Relaxed crystal structures

SnGeO4 (Cmmm), relaxed in r2SCAN:
{"group": "Cmmm", "cell": {"a": 6.428, "b": 6.545, "c": 3.043}, "sites": [["Sn", "2a", 0, 0, 0], ["Ge", "2c", 0.5, 0, 0.5], ["O", "4h", 0.2084, 0, 0.5], ["O", "4i", 0, 0.3166, 0]]}

LaSnSbO6 (P312), relaxed in r2SCAN:
{"group": "P312", "cell": {"a": 5.343, "c": 5.206}, "sites": [["La", "1a", 0, 0, 0], ["Sn", "1d", "1/3", "2/3", 0.5], ["Sb", "1f", "2/3", "1/3", 0.5], ["O", "6l", 0.3731, 0.0105, 0.2858]]}

GaSnSbO6 (P42nm), relaxed in r2SCAN:
{"group": "P4_2nm", "cell": {"a": 4.656, "c": 9.285}, "sites": [["Ga", "2a", 0, 0, 0], ["Sn", "2a", 0, 0, 0.3322], ["Sb", "2a", 0, 0, 0.6663], ["O", "4c", 0.3021, 0.3021, 0.0045], ["O", "4c", 0.3114, 0.3114, 0.3328], ["O", "4c", 0.3025, 0.3025, 0.6617]]}
